Relaxed point defects in Ac2Sn2O7 (Fd-3m)

Each is one defect in a periodic cell, named by the atoms that it adds and removes. Nearby atoms may have rearranged, and its site needn't be the most stable one. Unless it was free, the lattice is the bulk crystal's, which may come from another functional.

N in place of one O atom (Ac16NO55Sn16, charge -1), relaxed in r2SCAN:
88
Lattice="0 10.9286 0 -10.9286 0 0 0 0 10.9286" pbc="T T T"
Ac -10.924 0.003 -0.001
Sn -5.473 0.045 0.043
Ac -8.158 2.711 0.019
Ac -5.468 5.455 0.013
Ac -2.742 8.207 0
O -1.351 4.095 0.824
O -6.819 9.504 0.823
O -9.581 1.366 1.362
N -6.354 1.365 1.363
O -1.895 1.366 1.363
O -4.055 3.604 1.361
O -9.567 4.631 1.366
O -7.372 6.83 1.363
O -4.097 6.831 1.362
O -0.836 6.83 1.363
O -9.567 9.029 1.361
O -4.055 10.056 1.365
O -6.819 4.157 1.903
O -1.351 9.565 1.902
Ac -8.158 0.022 2.707
Ac -10.924 2.729 2.726
Sn -5.474 2.687 2.683
Sn -8.195 5.467 2.729
Ac -2.742 5.454 2.724
Sn -10.926 8.196 2.732
Ac -5.468 8.205 2.714
Sn -2.727 10.924 2.734
O -4.056 1.364 3.6
O -9.566 6.825 3.565
O -1.351 0.826 4.092
O -9.034 4.1 4.098
O -4.644 4.082 4.079
O -1.365 4.098 4.096
O -6.837 6.311 4.105
O -1.367 7.358 4.097
O -10.103 9.54 4.118
O -6.823 9.557 4.1
O -3.564 9.555 4.103
O -6.819 1.907 4.153
O -9.567 1.368 4.628
O -4.095 6.821 4.626
Ac -5.468 0.015 5.453
Sn -8.195 2.731 5.465
Ac -2.742 2.727 5.451
Sn -5.467 5.455 5.452
Ac 0.001 5.464 5.462
Ac -8.194 8.199 5.459
Sn -2.734 8.194 5.463
Sn -10.926 10.926 5.461
O -6.837 4.108 6.308
O -1.367 9.56 6.3
O -7.371 1.366 6.828
O -4.097 1.365 6.827
O -0.836 1.365 6.828
O -9.565 3.567 6.823
O -4.095 4.629 6.819
O -9.562 6.83 6.828
O -6.288 6.83 6.828
O -1.898 6.83 6.828
O -4.095 9.032 6.837
O -9.566 10.093 6.832
O -6.837 9.552 7.346
O -1.366 4.1 7.355
Sn -8.195 0 8.19
Ac -2.743 0.004 8.205
Sn -10.925 2.735 8.194
Ac -5.467 2.715 8.202
Ac -8.195 5.461 8.197
Sn -2.734 5.466 8.192
Sn -5.467 8.205 8.203
Ac 0 8.196 8.194
O -9.567 1.363 9.027
O -4.095 6.838 9.029
O -6.819 0.825 9.502
O -10.103 4.121 9.536
O -6.837 7.349 9.55
O -1.352 1.905 9.562
O -6.822 4.102 9.555
O -3.565 4.106 9.552
O -1.366 6.302 9.557
O -9.034 9.56 9.557
O -4.643 9.578 9.576
O -1.364 9.562 9.559
O -4.055 1.368 10.055
O -9.565 6.835 10.091
Sn -2.727 2.736 10.921
Sn -10.926 5.463 10.923
Sn -8.195 8.193 10.926

N in place of one O atom (Ac16NO55Sn16, charge +1, atomic moments summing to 1.4 μB), relaxed in r2SCAN:
88
Lattice="0 10.9286 0 -10.9286 0 0 0 0 10.9286" pbc="T T T"
Sn -0.009 5.473 0
O -1.366 4.097 0.835
O -6.84 9.585 0.829
O -4.092 10.079 1.339
O -9.523 1.367 1.364
N -6.004 1.362 1.356
O -1.904 1.365 1.362
O -4.109 3.565 1.376
O -9.568 4.635 1.359
O -7.366 6.831 1.364
O -4.097 6.831 1.362
O -0.838 6.83 1.364
O -9.565 9.026 1.371
O -6.842 4.083 1.905
O -1.359 9.567 1.894
Sn -2.732 0.001 2.726
Ac -0.007 2.731 2.727
Sn -8.206 5.472 2.736
Ac -2.711 5.488 2.735
Ac -5.463 8.199 2.726
Sn -0.01 8.189 2.728
Sn -5.444 2.849 2.845
Ac -8.308 10.869 2.794
O -4.109 1.379 3.562
O -9.566 6.838 3.567
O -1.366 0.837 4.095
O -6.842 1.909 4.078
O -9.039 4.098 4.095
O -4.583 4.145 4.143
O -1.364 4.096 4.094
O -6.824 6.291 4.096
O -1.369 7.364 4.093
O -10.098 9.568 4.092
O -6.84 9.566 4.09
O -3.569 9.572 4.086
O -9.569 1.361 4.632
O -4.106 6.846 4.631
Ac -5.463 -0.001 5.46
Sn -0.01 0.001 5.47
Sn -8.206 2.739 5.469
Ac -2.711 2.737 5.486
Sn -5.461 5.488 5.485
Ac 0 5.467 5.463
Ac -8.187 8.185 5.473
Sn -2.734 8.198 5.458
O -6.824 4.098 6.288
O -1.365 9.56 6.29
O -7.366 1.366 6.828
O -4.097 1.365 6.827
O -0.838 1.365 6.828
O -9.566 3.57 6.836
O -4.106 4.634 6.843
O -9.56 6.829 6.827
O -6.316 6.83 6.829
O -1.9 6.829 6.827
O -4.105 9.026 6.81
O -9.564 10.092 6.824
O -1.368 4.096 7.361
O -6.823 9.564 7.367
Ac -5.462 2.728 8.196
Sn -0.009 2.73 8.187
Ac -8.187 5.476 8.184
Sn -2.734 5.461 8.195
Sn -5.46 8.174 8.171
Ac 0.001 8.193 8.19
Sn -8.202 10.924 8.19
Ac -2.709 10.924 8.171
O -9.565 1.372 9.023
O -4.105 6.813 9.023
O -4.579 9.513 9.509
O -6.84 0.83 9.58
O -1.359 1.896 9.563
O -10.098 4.094 9.565
O -6.84 4.092 9.564
O -3.569 4.089 9.569
O -1.364 6.293 9.558
O -6.823 7.371 9.561
O -9.038 9.563 9.561
O -1.36 9.564 9.561
O -4.092 1.343 10.076
O -9.564 6.826 10.09
Sn -5.436 10.811 10.807
Ac -0.001 0 10.926
Sn -2.732 2.729 10.926
Ac -8.308 2.796 10.867
Ac -5.463 5.463 10.925
Sn -8.202 8.193 10.922
Ac -2.707 8.174 10.921

N in place of one O atom (Ac16NO55Sn16, charge +3), loosely relaxed in r2SCAN:
88
Lattice="0 10.9286 0 -10.9286 0 0 0 0 10.9286" pbc="T T T"
Sn -8.208 8.214 -0.001
O -1.408 4.086 0.823
O -6.822 9.709 0.875
O -1.794 1.282 1.285
O -4.063 10.033 1.309
O -9.485 1.365 1.366
O -9.615 4.664 1.366
O -4.114 6.778 1.364
O -0.857 6.801 1.372
O -7.384 6.889 1.381
O -9.564 9.003 1.38
O -4.009 3.14 1.459
O -6.939 4.162 1.803
O -1.335 9.502 1.849
N -4.742 1.972 1.978
Ac -0.016 2.709 2.717
Ac -2.701 5.489 2.744
Sn -8.297 5.551 2.721
Ac -5.453 8.21 2.73
Sn -0.031 8.165 2.726
Sn -2.641 10.847 2.655
Ac -8.366 10.807 2.811
O -4.03 1.439 3.139
Sn -5.942 3.151 3.152
O -9.61 6.848 3.606
O -1.413 0.82 4.089
O -8.982 4.06 4.061
O -1.368 4.086 4.087
O -6.835 6.254 4.073
O -1.413 7.348 4.073
O -10.146 9.552 4.093
O -6.845 9.552 4.103
O -3.57 9.617 4.084
O -6.942 1.803 4.164
O -4.629 4.17 4.175
O -4.134 6.854 4.642
O -9.616 1.363 4.668
Ac -2.699 2.739 5.488
Sn -5.486 5.539 5.542
Ac -0.037 5.467 5.474
Ac -8.219 8.19 5.48
Sn -2.75 8.196 5.454
Ac -5.496 10.857 5.529
Sn -0.036 10.915 5.477
Sn -8.297 2.719 5.554
O -6.839 4.075 6.257
O -1.377 9.541 6.29
O -4.115 1.365 6.781
O -0.857 1.369 6.806
O -9.582 6.821 6.821
O -1.915 6.818 6.819
O -4.129 9.015 6.801
O -9.568 10.087 6.83
O -7.384 1.376 6.889
O -9.61 3.602 6.852
O -4.133 4.64 6.859
O -6.365 6.854 6.856
O -1.417 4.068 7.352
O -6.814 9.593 7.394
Ac -2.714 10.901 8.144
Ac -5.46 2.729 8.207
Sn -0.031 2.724 8.168
Ac -8.223 5.48 8.19
Sn -2.748 5.454 8.198
Sn -5.464 8.182 8.185
Ac -0.018 8.184 8.195
Sn -8.208 10.927 8.217
O -9.566 1.374 9.006
O -4.127 6.8 9.015
O -1.337 1.846 9.504
O -1.379 6.287 9.545
O -4.581 9.506 9.503
O -10.145 4.09 9.554
O -6.846 4.102 9.552
O -3.572 4.083 9.623
O -6.812 7.392 9.597
O -9.012 9.563 9.565
O -1.374 9.559 9.557
O -6.819 0.874 9.706
O -4.065 1.313 10.035
O -9.566 6.827 10.09
Ac -8.366 2.807 10.806
Sn -5.354 10.824 10.827
Sn -2.64 2.653 10.853
Ac -5.497 5.531 10.853
Sn -0.034 5.475 10.915
Ac -2.711 8.146 10.902
Ac -10.905 10.898 10.904

N in place of one O atom (Ac16NO55Sn16, atomic moments summing to 0.7 μB), loosely relaxed in r2SCAN:
88
Lattice="0 10.9286 0 -10.9286 0 0 0 0 10.9286" pbc="T T T"
O -1.352 4.094 0.822
O -6.821 9.546 0.833
O -9.58 1.365 1.356
N -6.263 1.36 1.36
O -1.901 1.364 1.359
O -4.072 3.589 1.359
O -9.564 4.631 1.358
O -7.361 6.828 1.358
O -4.094 6.825 1.356
O -0.832 6.827 1.358
O -9.562 9.026 1.36
O -4.074 10.066 1.36
O -6.821 4.108 1.881
O -1.351 9.561 1.894
Ac -0.005 2.734 2.729
Sn -5.44 2.753 2.747
Sn -8.189 5.46 2.721
Ac -2.723 5.469 2.728
Sn -10.925 8.188 2.725
Ac -5.46 8.193 2.718
Ac -8.255 10.911 2.745
Sn -2.724 10.92 2.728
O -4.073 1.363 3.585
O -9.557 6.825 3.559
O -1.353 0.827 4.089
O -6.819 1.889 4.105
O -9.023 4.093 4.088
O -4.615 4.103 4.098
O -1.364 4.1 4.089
O -6.826 6.294 4.093
O -1.358 7.36 4.093
O -10.093 9.554 4.096
O -6.836 9.565 4.074
O -3.561 9.557 4.094
O -9.564 1.363 4.626
O -4.094 6.827 4.624
Ac -5.474 10.922 5.449
Sn -8.19 2.726 5.456
Ac -2.713 2.74 5.459
Sn -5.458 5.466 5.46
Ac -0.001 5.454 5.451
Ac -8.179 8.196 5.456
Sn -2.728 8.191 5.457
Sn -10.925 10.925 5.462
O -6.825 4.098 6.29
O -1.36 9.557 6.291
O -7.36 1.364 6.824
O -4.094 1.362 6.813
O -0.833 1.361 6.824
O -9.556 3.564 6.821
O -4.094 4.629 6.822
O -9.554 6.825 6.815
O -6.297 6.826 6.824
O -1.891 6.828 6.823
O -4.093 9.026 6.823
O -9.559 10.09 6.825
O -1.358 4.098 7.355
O -6.827 9.556 7.355
Sn -10.926 2.73 8.183
Ac -5.459 2.722 8.19
Ac -8.185 5.463 8.188
Sn -2.727 5.461 8.186
Ac -10.92 8.19 8.187
Sn -5.459 8.19 8.184
Sn -8.19 10.927 8.187
Ac -2.725 10.925 8.186
O -9.562 1.364 9.02
O -4.094 6.826 9.02
O -6.822 0.839 9.541
O -4.615 9.551 9.546
O -1.362 9.554 9.549
O -1.351 1.899 9.556
O -10.091 4.099 9.55
O -6.834 4.084 9.561
O -3.562 4.1 9.552
O -1.36 6.296 9.552
O -6.826 7.359 9.551
O -9.024 9.563 9.558
O -4.073 1.365 10.059
O -9.558 6.829 10.085
Sn -2.724 2.734 10.914
Ac -8.252 2.752 10.903
Sn -10.925 5.467 10.918
Ac -5.467 5.456 10.926
Sn -8.19 8.193 10.922
Ac -2.724 8.19 10.918
Sn -5.437 10.901 10.894
Ac -0.008 10.923 10.918

N in place of one O atom (Ac16NO55Sn16, charge +2, atomic moments summing to 0.7 μB), loosely relaxed in r2SCAN:
88
Lattice="0 10.9286 0 -10.9286 0 0 0 0 10.9286" pbc="T T T"
Sn -0.021 5.476 0.007
Sn -8.187 8.23 0.015
Ac -10.91 10.916 0.004
O -1.499 4.101 0.834
O -6.827 9.721 0.857
O -4.532 2.884 0.981
N -5.457 1.881 1.142
O -1.931 1.38 1.346
O -9.515 1.378 1.377
O -9.593 4.643 1.382
O -4.1 6.794 1.372
O -0.837 6.833 1.379
O -7.363 6.865 1.384
O -9.561 9.029 1.382
O -4.089 10.111 1.358
O -1.363 9.573 1.91
O -6.836 4.115 1.991
Sn -2.748 0.021 2.74
Ac -0.024 2.738 2.723
Ac -5.464 8.223 2.715
Sn -0.008 8.203 2.735
Sn -8.222 5.496 2.765
Ac -2.657 5.595 2.806
Ac -8.349 10.843 2.82
Sn -5.623 2.814 3.055
O -4.151 1.419 3.627
O -9.58 6.848 3.587
O -1.382 0.84 4.092
O -6.955 1.798 4.123
O -9.04 4.095 4.115
O -1.362 4.115 4.091
O -4.579 4.186 4.059
O -6.834 6.32 4.12
O -1.376 7.369 4.096
O -10.106 9.566 4.106
O -6.843 9.56 4.094
O -3.572 9.581 4.1
O -4.107 6.86 4.641
O -9.611 1.383 4.653
Sn -0.008 0.002 5.478
Sn -8.252 2.729 5.511
Ac -2.692 2.743 5.484
Ac -10.926 5.455 5.487
Sn -5.466 5.512 5.492
Ac -8.182 8.194 5.497
Sn -2.734 8.202 5.473
Ac -5.476 10.881 5.509
O -6.801 4.07 6.239
O -1.342 9.539 6.275
O -4.09 1.365 6.8
O -0.821 1.378 6.818
O -4.097 4.642 6.824
O -9.554 6.821 6.841
O -1.898 6.832 6.834
O -4.103 9.013 6.825
O -9.558 10.103 6.843
O -7.371 1.377 6.855
O -9.554 3.6 6.866
O -6.316 6.827 6.866
O -1.362 4.09 7.392
O -6.818 9.564 7.404
Ac -2.686 10.884 8.124
Sn -8.185 0.006 8.214
Sn -10.903 2.73 8.184
Ac -5.447 2.725 8.183
Ac -8.19 5.478 8.214
Sn -2.727 5.466 8.199
Ac -10.911 8.188 8.214
Sn -5.455 8.182 8.201
O -9.523 1.39 9.033
O -4.114 6.798 9.035
O -1.266 1.842 9.532
O -4.584 9.502 9.548
O -6.811 0.867 9.619
O -10.109 4.086 9.599
O -6.826 4.099 9.568
O -3.559 4.092 9.592
O -1.364 6.302 9.567
O -6.804 7.378 9.61
O -9.019 9.575 9.58
O -1.351 9.559 9.576
O -3.957 1.261 9.86
O -9.551 6.833 10.113
Sn -2.652 2.642 10.771
Sn -5.352 10.911 10.815
Ac -8.282 2.793 10.878
Ac -5.507 5.523 10.902
Ac -2.722 8.19 10.922
